Relaxed crystal structures

CaMg2As2 (P-3m1), relaxed in r2SCAN+rVV10:
{"group": "P-3m1", "cell": {"a": 4.335, "c": 7.086}, "sites": [["Ca", "1a", 0, 0, 0], ["Mg", "2d", "1/3", "2/3", 0.3659], ["As", "2d", "1/3", "2/3", 0.7501]]}

Mg3SeS2 (Cc), relaxed in r2SCAN+rVV10:
{"group": "Cc", "cell": {"a": 7.028, "b": 12.18, "c": 7.022, "beta": 109.4}, "sites": [["Mg", "4a", 0, 0.0828, 0], ["Mg", "4a", 0.0155, 0.2434, 0.501], ["Mg", "4a", 0.0181, 0.4104, 0.0133], ["Se", "4a", 0.3859, 0.0851, 0.1286], ["S", "4a", 0.3857, 0.2525, 0.6302], ["S", "4a", 0.3865, 0.4172, 0.1298]]}

Mg3SeS2 (P-3m1), relaxed in r2SCAN+rVV10:
{"group": "P-3m1", "cell": {"a": 3.733, "c": 9.146}, "sites": [["Se", "1a", 0, 0, 0], ["Mg", "2d", "1/3", "2/3", 0.1752], ["S", "2d", "1/3", "2/3", 0.6624], ["Mg", "1b", 0, 0, 0.5]]}

Mg3SeS2 (P-3m1), relaxed in HSEsol:
{"group": "P-3m1", "cell": {"a": 3.718, "c": 9.093}, "sites": [["Se", "1a", 0, 0, 0], ["Mg", "2d", "1/3", "2/3", 0.1755], ["S", "2d", "1/3", "2/3", 0.6624], ["Mg", "1b", 0, 0, 0.5]]}

CuMg2InSe4 (Cm), relaxed in r2SCAN+rVV10:
{"group": "Cm", "cell": {"a": 15.263, "b": 4.158, "c": 7.186, "beta": 118.16}, "sites": [["Cu", "2a", 0, 0, 0], ["Mg", "2a", 0.247, 0, 0.587], ["Mg", "2a", 0.743, 0, 0.0988], ["In", "2a", 0.4896, 0, 0.5177], ["Se", "2a", 0.1809, 0, 0.194], ["Se", "2a", 0.4372, 0, 0.809], ["Se", "2a", 0.6842, 0, 0.6994], ["Se", "2a", 0.9367, 0, 0.2609]]}

CuMg2InSe4 (I-42m), relaxed in r2SCAN+rVV10:
{"group": "I-42m", "cell": {"a": 5.866, "c": 11.682}, "sites": [["Cu", "2a", 0, 0, 0], ["In", "2b", 0, 0, 0.5], ["Mg", "4d", 0, 0.5, 0.25], ["Se", "8i", 0.2374, 0.2374, 0.122]]}

CuMg2GaS4 (I-42m), relaxed in r2SCAN+rVV10:
{"group": "I-42m", "cell": {"a": 5.472, "c": 10.898}, "sites": [["Cu", "2a", 0, 0, 0], ["Mg", "4d", 0, 0.5, 0.25], ["Ga", "2b", 0, 0, 0.5], ["S", "8i", 0.2468, 0.2468, 0.3841]]}

Mg4ZnSe5 (R3m), relaxed in r2SCAN+rVV10:
{"group": "R3m", "cell": {"a": 4.146, "c": 50.966}, "sites": [["Mg", "3a", 0, 0, 0], ["Mg", "3a", 0, 0, 0.1979], ["Mg", "3a", 0, 0, 0.4011], ["Mg", "3a", 0, 0, 0.5989], ["Zn", "3a", 0, 0, 0.7994], ["Se", "3a", 0, 0, 0.1475], ["Se", "3a", 0, 0, 0.3508], ["Se", "3a", 0, 0, 0.5486], ["Se", "3a", 0, 0, 0.7514], ["Se", "3a", 0, 0, 0.9497]]}
